Relaxed structures: Pm-3m ScRh3(100) on Fm-3m LaSe(100)

5 cells of ScRh3(100) on 4 of LaSe(100), with [02-1] along [011]; the film is strained by −1.1% and −1.1% in the plane and +1.4% along its normal. The learned potential PET-MAD placed the film on the substrate, for up to three pairs of terminations. DFT then relaxed up to 6 Å on each side of the interface, with the rest of the substrate held and the rest of the film rigid, and the same atoms of each slab alone.

The interface (16 La, 45 Rh, 15 Sc and 16 Se atoms), relaxed in r2SCAN+rVV10:
92
Lattice="8.6033 0 0 0 8.6033 0 0 0 34.56" pbc="T T F"
Se 4.301 0.008 6.523
Se 8.602 0.008 6.523
Se 4.301 4.31 6.523
Se 8.602 4.31 6.523
La 2.149 2.159 6.817
La 6.45 2.159 6.817
La 2.149 6.461 6.817
La 6.45 6.461 6.817
La -0.001 0.003 9.674
La 4.301 0.003 9.674
Se 2.15 2.154 9.718
Se 6.451 2.154 9.718
La -0.001 4.304 9.674
La 4.301 4.304 9.674
Se 2.15 6.455 9.718
Se 6.451 6.455 9.718
La 2.168 2.142 12.694
La 6.435 2.157 12.693
La 6.463 6.446 12.702
La 2.141 6.456 12.701
Se 8.598 0.007 12.788
Se 0.006 4.292 12.787
Se 4.296 4.311 12.796
Se 4.307 8.592 12.795
Se 2.214 2.143 15.657
Se 6.389 2.148 15.656
Se 6.515 6.442 15.682
Se 2.089 6.451 15.678
La 0.01 0.065 16.041
La 8.593 4.228 16.036
La 4.34 4.358 16.095
La 4.262 8.536 16.09
Rh 2.504 1.356 18.182
Rh 6.078 2.905 18.182
Rh 6.828 5.589 18.152
Rh 1.756 7.274 18.153
Rh 8.593 2.132 18.336
Rh 0.881 4.704 18.335
Rh 4.291 6.433 18.335
Rh 7.699 8.156 18.329
Rh 5.162 0.436 18.398
Rh 3.418 3.824 18.397
Rh 0.882 0.364 20.189
Rh 7.698 3.896 20.193
Sc 5.184 4.68 20.21
Sc 8.592 6.432 20.231
Sc 3.395 8.184 20.214
Sc 6.899 1.297 20.301
Rh 4.292 2.131 20.278
Sc 1.683 2.961 20.303
Rh 2.588 5.6 20.265
Rh 5.993 7.262 20.265
Rh 5.153 0.401 22.196
Rh 2.568 1.261 22.207
Rh 8.592 2.129 22.208
Rh 6.011 2.999 22.207
Rh 3.429 3.859 22.196
Rh 0.836 4.724 22.195
Rh 6.864 5.561 22.195
Rh 4.29 6.432 22.174
Rh 1.716 7.302 22.195
Rh 7.744 8.139 22.195
Sc 6.871 1.271 24.147
Sc 1.709 2.991 24.147
Sc 5.15 4.712 24.147
Sc 8.591 6.433 24.147
Sc 3.429 8.153 24.147
Rh 0.849 0.408 24.164
Rh 4.29 2.129 24.164
Rh 7.731 3.85 24.164
Rh 2.569 5.571 24.164
Rh 6.011 7.291 24.164
Rh 5.153 0.408 26.114
Rh 2.571 1.268 26.114
Rh 8.595 2.129 26.114
Rh 6.012 2.989 26.114
Rh 3.433 3.849 26.114
Rh 0.85 4.71 26.114
Rh 6.874 5.57 26.114
Rh 4.291 6.431 26.114
Rh 1.712 7.291 26.114
Rh 7.733 8.151 26.114
Rh 0.853 0.408 28.03
Rh 4.295 2.129 28.03
Rh 7.736 3.85 28.03
Rh 2.574 5.57 28.03
Rh 6.015 7.291 28.03
Sc 6.876 1.268 28.055
Sc 1.714 2.989 28.055
Sc 5.156 4.71 28.055
Sc 8.597 6.43 28.055
Sc 3.435 8.151 28.055

The strained slab of Pm-3m ScRh3(100) alone (45 Rh and 15 Sc atoms), relaxed in r2SCAN+rVV10:
60
Lattice="8.6033 0 0 0 8.6033 0 0 0 23.04" pbc="T T F"
Rh 5.149 0.407 6.662
Rh 2.568 1.267 6.662
Rh 8.59 2.127 6.662
Rh 6.009 2.988 6.662
Rh 3.428 3.848 6.662
Rh 0.847 4.708 6.662
Rh 6.87 5.569 6.662
Rh 4.288 6.429 6.662
Rh 1.708 7.289 6.662
Rh 7.73 8.15 6.662
Sc 6.87 1.267 8.55
Sc 1.708 2.988 8.55
Sc 5.149 4.708 8.55
Sc 8.59 6.429 8.55
Sc 3.428 8.15 8.55
Rh 0.848 0.407 8.591
Rh 4.289 2.127 8.591
Rh 7.73 3.848 8.591
Rh 2.568 5.569 8.591
Rh 6.01 7.289 8.591
Rh 5.149 0.407 10.51
Rh 2.568 1.267 10.51
Rh 8.59 2.127 10.51
Rh 6.009 2.988 10.51
Rh 3.428 3.848 10.51
Rh 0.847 4.708 10.51
Rh 6.87 5.569 10.51
Rh 4.289 6.429 10.51
Rh 1.708 7.289 10.51
Rh 7.73 8.15 10.51
Rh 0.847 0.406 12.477
Sc 6.869 1.268 12.46
Rh 4.288 2.127 12.477
Sc 1.707 2.989 12.46
Rh 7.729 3.848 12.477
Sc 5.148 4.71 12.46
Rh 2.567 5.568 12.477
Sc 8.59 6.43 12.46
Rh 6.009 7.289 12.477
Sc 3.428 8.151 12.46
Rh 5.152 0.406 14.427
Rh 2.569 1.266 14.427
Rh 8.593 2.126 14.427
Rh 6.01 2.987 14.427
Rh 3.431 3.847 14.427
Rh 0.848 4.708 14.427
Rh 6.872 5.568 14.427
Rh 4.289 6.428 14.427
Rh 1.71 7.288 14.427
Rh 7.731 8.149 14.427
Rh 0.852 0.406 16.344
Rh 4.293 2.127 16.344
Rh 7.734 3.847 16.344
Rh 2.572 5.568 16.344
Rh 6.013 7.289 16.344
Sc 6.875 1.266 16.368
Sc 1.713 2.987 16.368
Sc 5.154 4.707 16.368
Sc 8.595 6.428 16.368
Sc 3.433 8.149 16.368

The interface (16 La, 45 Rh, 15 Sc and 16 Se atoms), relaxed in r2SCAN+rVV10:
92
Lattice="8.6033 0 0 0 8.6033 0 0 0 34.56" pbc="T T F"
Se 4.301 0.008 6.516
Se 8.602 0.008 6.516
Se 4.301 4.31 6.516
Se 8.602 4.31 6.516
La 2.149 2.159 6.81
La 6.45 2.159 6.81
La 2.149 6.461 6.81
La 6.45 6.461 6.81
La -0.001 0.003 9.666
La 4.301 0.003 9.666
Se 2.15 2.154 9.711
Se 6.451 2.154 9.711
La -0.001 4.304 9.666
La 4.301 4.304 9.666
Se 2.15 6.455 9.711
Se 6.451 6.455 9.711
Se 4.301 0.002 12.663
La 2.154 2.15 12.711
La 6.454 2.157 12.711
Se 4.3 4.304 12.716
Se 8.602 4.304 12.663
La 2.147 6.45 12.711
La 6.447 6.457 12.711
Se 8.602 0.002 12.79
La 4.3 0.001 15.651
La 4.3 4.304 15.681
La 8.602 4.304 15.65
Se 2.179 2.145 15.816
Se 6.458 2.183 15.816
Se 2.141 6.425 15.816
Se 6.422 6.462 15.816
La 8.602 0.002 15.981
Rh 3.421 1.717 18.061
Rh 6.888 3.425 18.061
Rh 1.713 5.184 18.061
Rh 5.18 6.893 18.06
Rh 8.602 0.003 18.376
Sc 5.983 0.933 18.397
Sc 0.928 2.621 18.397
Sc 7.672 5.987 18.396
Sc 2.617 7.676 18.397
Sc 4.301 4.304 18.682
Rh 4.3 0.002 20.206
Rh 1.76 0.866 20.217
Rh 7.738 1.764 20.217
Rh 8.602 4.304 20.207
Rh 0.862 6.844 20.217
Rh 6.84 7.742 20.217
Rh 5.158 2.542 20.286
Rh 2.538 3.446 20.286
Rh 6.063 5.162 20.286
Rh 3.442 6.067 20.285
Rh 8.602 0.003 22.207
Sc 6.029 0.85 22.21
Rh 3.434 1.717 22.231
Sc 0.846 2.576 22.21
Rh 6.887 3.438 22.231
Sc 4.3 4.305 22.222
Rh 1.714 5.171 22.231
Sc 7.754 6.033 22.21
Rh 5.167 6.891 22.231
Sc 2.572 7.759 22.21
Rh 4.3 0.002 24.177
Rh 1.719 0.864 24.177
Rh 7.742 1.723 24.177
Rh 5.16 2.585 24.177
Rh 2.58 3.443 24.177
Rh 8.602 4.305 24.177
Rh 6.021 5.164 24.177
Rh 3.44 6.026 24.177
Rh 0.859 6.885 24.177
Rh 6.881 7.747 24.177
Rh 8.601 0.004 26.142
Sc 6.022 0.867 26.117
Rh 3.439 1.725 26.142
Sc 0.86 2.588 26.117
Rh 6.881 3.445 26.142
Sc 4.302 4.308 26.117
Rh 1.719 5.166 26.142
Sc 7.743 6.029 26.117
Rh 5.16 6.887 26.142
Sc 2.581 7.75 26.117
Rh 1.719 0.863 28.001
Rh 7.745 1.718 28.001
Rh 5.161 2.583 28.001
Rh 2.583 3.439 28.001
Rh 8.602 4.304 28.001
Rh 6.024 5.16 28.001
Rh 3.44 6.024 28.001
Rh 0.863 6.88 28.001
Rh 6.881 7.745 28.001
Rh 4.304 8.601 28.001

The strained slab of Pm-3m ScRh3(100) alone (45 Rh and 15 Sc atoms), relaxed in r2SCAN+rVV10:
60
Lattice="8.6033 0 0 0 8.6033 0 0 0 23.04" pbc="T T F"
Sc 6.019 0.86 6.627
Sc 0.857 2.581 6.627
Sc 4.298 4.302 6.626
Sc 7.739 6.022 6.627
Sc 2.577 7.743 6.626
Rh 8.6 0 6.757
Rh 3.438 1.721 6.756
Rh 6.879 3.441 6.756
Rh 1.717 5.163 6.757
Rh 5.158 6.883 6.756
Rh 4.298 0 8.626
Rh 1.717 0.86 8.626
Rh 7.739 1.72 8.625
Rh 5.158 2.581 8.626
Rh 2.578 3.441 8.625
Rh 8.6 4.302 8.625
Rh 6.018 5.162 8.625
Rh 3.438 6.022 8.626
Rh 0.857 6.883 8.625
Rh 6.879 7.743 8.625
Rh 8.6 0 10.611
Sc 6.019 0.86 10.573
Rh 3.438 1.72 10.611
Sc 0.857 2.581 10.573
Rh 6.879 3.441 10.611
Sc 4.298 4.302 10.573
Rh 1.717 5.162 10.611
Sc 7.739 6.022 10.573
Rh 5.158 6.882 10.611
Sc 2.577 7.743 10.573
Rh 4.298 0 12.544
Rh 1.716 0.861 12.545
Rh 7.739 1.72 12.544
Rh 5.158 2.582 12.545
Rh 2.577 3.441 12.544
Rh 8.599 4.303 12.545
Rh 6.018 5.161 12.544
Rh 3.437 6.023 12.545
Rh 0.857 6.882 12.544
Rh 6.878 7.744 12.545
Rh 8.599 0.001 14.509
Sc 6.02 0.864 14.485
Rh 3.437 1.722 14.509
Sc 0.858 2.585 14.485
Rh 6.878 3.443 14.509
Sc 4.299 4.306 14.485
Rh 1.716 5.163 14.509
Sc 7.74 6.026 14.485
Rh 5.157 6.884 14.509
Sc 2.578 7.747 14.485
Rh 1.717 0.86 16.369
Rh 7.743 1.716 16.369
Rh 5.158 2.581 16.369
Rh 2.581 3.436 16.369
Rh 8.599 4.301 16.369
Rh 6.022 5.157 16.369
Rh 3.438 6.022 16.369
Rh 0.86 6.878 16.369
Rh 6.879 7.743 16.369
Rh 4.301 8.598 16.369
